Relaxed structures from a DFT study of these cases:
- the sublimation Fe2(C4H14NSi2)4(s) → Fe2(C4H14NSi2)4(g) (C4H14NSi2 has SMILES C[SiH](C)[N-][SiH](C)C); molecular crystal, 1 formula unit per primitive cell
- the sublimation 1/2 Fe2(C4H14NSi2)4(s) → FeC8H28N2Si4(g) (C4H14NSi2 has SMILES C[SiH](C)[N-][SiH](C)C); molecular crystal, 1 formula unit per primitive cell
- solid Fe2(C4H14NSi2)4 (C4H14NSi2 has SMILES C[SiH](C)[N-][SiH](C)C); molecular crystal, 1 formula unit per primitive cell
- gaseous Fe2(C4H14NSi2)4 (C4H14NSi2 has SMILES C[SiH](C)[N-][SiH](C)C); 1 formula unit per primitive cell
- gaseous FeC8H28N2Si4, the monomer of Fe2(C4H14NSi2)4 (C4H14NSi2 has SMILES C[SiH](C)[N-][SiH](C)C); 1 formula unit per primitive cell

They can include metastable forms, forms that only their symmetry keeps from distorting, and reference structures, such as a clean host or a free molecule. Many lattices were held, and may come from another functional.

The crystal (Fe2(C4H14NSi2)4), relaxed in rev-vdW-DF2 with the lattice free:
{"group": "P-1", "cell": {"a": 8.413, "b": 9.745, "c": 11.945, "alpha": 93.08, "beta": 108.07, "gamma": 111.07}, "sites": [["C", "2i", 0.075, 0.3526, 0.415], ["C", "2i", 0.1303, 0.7031, 0.0924], ["C", "2i", 0.1334, 0.333, 0.7737], ["C", "2i", 0.2714, 0.089, 0.5038], ["C", "2i", 0.3372, 0.0748, 0.8122], ["C", "2i", 0.3712, 0.5175, 0.3136], ["C", "2i", 0.4188, 0.7612, 0.5906], ["C", "2i", 0.4722, 0.7192, 0.9348], ["Fe", "2i", 0.0782, 0.0683, 0.105], ["H", "2i", 0.0153, 0.3469, 0.1771], ["H", "2i", 0.0301, 0.446, 0.4151], ["H", "2i", 0.0413, 0.2366, 0.7004], ["H", "2i", 0.0419, 0.7514, 0.5935], ["H", "2i", 0.1032, 0.4311, 0.7496], ["H", "2i", 0.1289, 0.5915, 0.1057], ["H", "2i", 0.13, 0.0074, 0.4813], ["H", "2i", 0.1605, 0.7255, 0.0105], ["H", "2i", 0.1806, 0.3713, 0.5032], ["H", "2i", 0.202, 0.0001, 0.748], ["H", "2i", 0.241, 0.7865, 0.169], ["H", "2i", 0.2418, 0.4222, 0.018], ["H", "2i", 0.2743, 0.3578, 0.7792], ["H", "2i", 0.2848, 0.1944, 0.552], ["H", "2i", 0.3056, 0.9633, 0.3082], ["H", "2i", 0.326, 0.9774, 0.022], ["H", "2i", 0.3346, 0.7988, 0.5186], ["H", "2i", 0.3441, 0.6192, 0.3239], ["H", "2i", 0.3479, 0.7424, 0.9066], ["H", "2i", 0.3623, 0.0469, 0.5664], ["H", "2i", 0.3724, 0.762, 0.6672], ["H", "2i", 0.3841, 0.1786, 0.7774], ["H", "2i", 0.3909, 0.6443, 0.5572], ["H", "2i", 0.4191, 0.5174, 0.2375], ["H", "2i", 0.4329, 0.0207, 0.8153], ["H", "2i", 0.4452, 0.6227, 0.9806], ["H", "2i", 0.4827, 0.5248, 0.3954], ["H", "2i", 0.4966, 0.6872, 0.8536], ["N", "2i", 0.1213, 0.1308, 0.9575], ["N", "2i", 0.1938, 0.1806, 0.262], ["Si", "2i", 0.0963, 0.2976, 0.9187], ["Si", "2i", 0.1603, 0.3433, 0.2875], ["Si", "2i", 0.3281, 0.1113, 0.9655], ["Si", "2i", 0.3321, 0.1153, 0.3654]]}

A free molecule (16 C, 2 Fe, 56 H, 4 N and 8 Si atoms), relaxed in rev-vdW-DF2:
86
pbc="F F F"
H -1.152 -3.265 -5.201
H 0.528 -2.789 -5.543
H -0.68 -1.551 -5.125
H 0.876 -4.752 -1.744
H 1.671 -4.692 -3.338
H 0.004 -5.299 -3.197
H 2.491 -1.206 -5.374
H 2.953 -2.861 -4.896
H 4.174 -1.569 -4.915
H 3.834 -2.089 -0.737
H 4.984 -2.198 -2.094
H 3.728 -3.446 -1.886
H 1.152 3.265 5.201
H -0.528 2.789 5.543
H 0.68 1.551 5.125
H -0.876 4.752 1.744
H -1.671 4.692 3.338
H -0.004 5.299 3.197
H -2.491 1.206 5.374
H -2.953 2.861 4.896
H -4.174 1.569 4.915
H -3.834 2.089 0.737
H -4.984 2.198 2.094
H -3.728 3.446 1.886
H -0.535 1.948 -3.988
H -2.279 1.576 -3.965
H -1.082 0.293 -3.637
H -1.91 3.793 -0.3
H -2.836 3.771 -1.821
H -1.121 4.246 -1.833
H 0.989 3.556 -3.078
H 2.042 2.12 -3.23
H 2.699 3.653 -2.609
H 2.793 1.533 1.023
H 3.732 2.639 -0.007
H 3.392 0.982 -0.568
H 0.535 -1.948 3.988
H 2.279 -1.576 3.965
H 1.082 -0.293 3.637
H 1.91 -3.793 0.3
H 2.836 -3.771 1.821
H 1.121 -4.246 1.833
H -0.989 -3.556 3.078
H -2.042 -2.12 3.23
H -2.699 -3.653 2.609
H -2.793 -1.533 -1.023
H -3.732 -2.639 0.007
H -3.392 -0.982 0.568
H -1.266 -2.7 -2.349
H 3.124 0.084 -2.701
H 1.266 2.7 2.349
H -3.124 -0.084 2.701
H -2.522 0.925 -1.064
H 0.968 3.72 -0.102
H 2.522 -0.925 1.064
H -0.968 -3.72 0.102
N 1.106 -1.588 -2.444
N -1.106 1.588 2.444
C -0.344 -2.576 -4.906
C 0.712 -4.547 -2.813
C 3.119 -1.792 -4.685
C 3.935 -2.366 -1.798
C 0.344 2.576 4.906
C -0.712 4.547 2.813
C -3.119 1.792 4.685
C -3.935 2.366 1.798
C -1.312 1.358 -3.481
C -1.851 3.561 -1.374
C 1.812 2.998 -2.607
C 2.973 1.838 -0.017
C 1.312 -1.358 3.481
C 1.851 -3.561 1.374
C -1.812 -2.998 2.607
C -2.973 -1.838 0.017
N 0.085 1.326 -0.791
N -0.085 -1.326 0.791
Si 0.043 -2.806 -3.077
Si 2.768 -1.365 -2.884
Si -0.043 2.806 3.077
Si -2.768 1.365 2.884
Si -1.422 1.755 -1.651
Si 1.427 2.498 -0.837
Si 1.422 -1.755 1.651
Si -1.427 -2.498 0.837
Fe 0.455 -0.599 -0.983
Fe -0.455 0.599 0.983

A free molecule (16 C, 2 Fe, 56 H, 4 N and 8 Si atoms), relaxed in rev-vdW-DF2:
86
pbc="F F F"
H 5.987 -1.666 2.355
H 4.786 -2.763 3.07
H 4.774 -1.03 3.49
H 3.714 -2.335 -1.121
H 4.126 -3.599 0.063
H 5.363 -2.425 -0.454
H 1.726 -0.669 4.669
H 2.934 -1.967 4.829
H 1.257 -2.242 5.36
H 1.455 -4.666 1.826
H 1.28 -4.786 3.595
H 2.869 -4.426 2.879
H -4.632 3.006 1.435
H -5.084 2.084 -0.022
H -4.014 1.352 1.199
H -4.009 4.563 -1.735
H -3.567 5.338 -0.198
H -2.339 5.119 -1.466
H -4.991 0.939 -2.633
H -4.939 2.704 -2.87
H -4.784 1.614 -4.267
H -0.774 3.015 -4.045
H -2.146 2.87 -5.173
H -2.215 4.04 -3.83
H 4.007 1.773 -1.094
H 3.45 1.744 -2.79
H 3.304 0.285 -1.77
H 0.324 4.134 -1.202
H 1.512 4.074 -2.536
H 2.061 4.362 -0.867
H 3.449 2.533 1.911
H 2.917 1.136 2.878
H 2.696 2.795 3.503
H -0.081 0.533 3.292
H -1.328 1.572 2.557
H -0.349 2.181 3.916
H -3.687 -1.945 -1.592
H -4.533 -1.662 -0.049
H -3.739 -0.306 -0.89
H -1.117 -3.832 1.282
H -2.886 -3.767 1.451
H -2.168 -4.18 -0.122
H 1.443 -4.215 -2.078
H 1.554 -3.541 -0.432
H 0.125 -4.495 -0.914
H -1.826 -1.789 -3.52
H -0.805 -3.172 -3.991
H -2.015 -3.368 -2.705
H 4.122 0.01 0.744
H -0.085 -2.23 2.763
H -1.708 3.268 0.821
H -2.165 0.379 -3.537
H 0.546 1.233 -2.231
H 0.659 3.695 1.522
H -2.136 -0.903 1.584
H 1.069 -1.343 -2.567
N 2.128 -1.493 1.592
N -2.119 1.866 -1.368
C 4.934 -1.747 2.67
C 4.295 -2.544 -0.208
C 1.88 -1.757 4.591
C 1.787 -4.237 2.784
C -4.261 2.292 0.681
C -3.21 4.651 -0.982
C -4.51 1.746 -3.207
C -1.873 3.033 -4.118
C 3.231 1.382 -1.772
C 1.336 3.805 -1.482
C 2.666 2.171 2.595
C -0.32 1.568 2.999
C -3.655 -1.375 -0.651
C -2.047 -3.546 0.771
C 0.863 -3.755 -1.26
C -1.284 -2.666 -3.137
N 0.933 1.378 0.284
N -0.633 -1.215 -0.557
Si 3.813 -1.387 1.198
Si 1.406 -2.394 2.883
Si -2.757 2.989 -0.213
Si -2.635 1.709 -3.017
Si 1.532 1.96 -1.25
Si 0.96 2.256 1.816
Si -2.092 -1.72 0.329
Si 0.034 -2.19 -1.888
Fe 0.889 -0.552 0.53
Fe -0.677 0.743 -0.904

A free molecule (8 C, 1 Fe, 28 H, 2 N and 4 Si atoms, net moment 4 μB), relaxed in rev-vdW-DF2:
43
pbc="F F F"
H 3.247 3.887 1.822
H 2.584 2.742 3.013
H 1.489 3.611 1.911
H 4.446 0.101 0.187
H 4.468 0.525 1.916
H 5.124 1.663 0.716
H -0.321 1.021 3.633
H 1.281 0.601 4.289
H -0.065 -0.553 4.439
H 2.308 -2.479 1.431
H 1.601 -2.764 3.047
H 2.985 -1.66 2.86
H -4.641 -0.41 -1.193
H -4.695 0.767 0.141
H -3.835 -0.785 0.35
H -1.949 2.725 -2.499
H -3.536 2.952 -1.711
H -3.371 1.827 -3.082
H -3.572 -2.077 -3.037
H -2.656 -3.189 -1.991
H -2.518 -3.31 -3.765
H 1.316 -1.66 -2.759
H 0.58 -3.036 -3.612
H 0.486 -2.94 -1.836
H 2.505 2.308 -0.648
H -0.399 -1.101 1.455
H -1.715 1.379 0.208
H -1.176 -0.646 -4.195
Fe -0.058 0.146 -0.227
N 1.365 0.567 0.925
N -1.293 -0.306 -1.567
C 2.472 3.121 1.984
C 4.322 0.93 0.901
C 0.393 0.196 3.774
C 2.049 -2.003 2.389
C -4.058 0.022 -0.363
C -2.868 2.212 -2.179
C -2.612 -2.605 -2.924
C 0.453 -2.345 -2.764
Si 2.626 1.725 0.732
Si 0.884 -0.557 2.128
Si -2.479 0.802 -1.008
Si -1.165 -1.401 -2.892

A free molecule (8 C, 1 Fe, 28 H, 2 N and 4 Si atoms, net moment 4 μB), relaxed in rev-vdW-DF2:
43
pbc="F F F"
H 2.75 4.438 0.584
H 2.988 2.75 0.061
H 2.935 3.146 1.795
H -1.152 3.452 -0.906
H 0.368 2.912 -1.665
H 0.183 4.606 -1.153
H -1.051 0.25 4.7
H -2.029 1.035 3.427
H -0.79 1.967 4.302
H 2.279 1.223 3.838
H 2.687 -0.031 2.64
H 1.902 -0.482 4.18
H -4.1 -2.582 -0.522
H -2.578 -3.142 0.228
H -2.926 -3.518 -1.478
H -2.841 -1.149 -3.619
H -2.535 0.506 -3.041
H -4.063 -0.32 -2.623
H -0.212 -4.414 -1.834
H 1.058 -4.021 -0.651
H 1.5 -4.486 -2.316
H 2.704 -1.359 -0.943
H 2.395 -0.283 -2.331
H 3.163 -1.87 -2.585
H 0.033 4.031 1.838
H -0.167 -0.837 1.959
H -2.322 -0.133 -0.09
H 0.331 -2.068 -3.679
Fe -0.235 0.05 0.052
N 0.24 1.482 1.171
N -0.455 -1.247 -1.289
C 2.499 3.39 0.813
C -0.057 3.565 -0.884
C -1.026 0.979 3.874
C 1.937 0.278 3.384
C -3.025 -2.746 -0.696
C -2.98 -0.462 -2.768
C 0.768 -3.927 -1.71
C 2.396 -1.334 -2.002
Si 0.637 3.119 0.803
Si 0.255 0.515 2.588
Si -2.168 -1.167 -1.234
Si 0.703 -2.118 -2.221
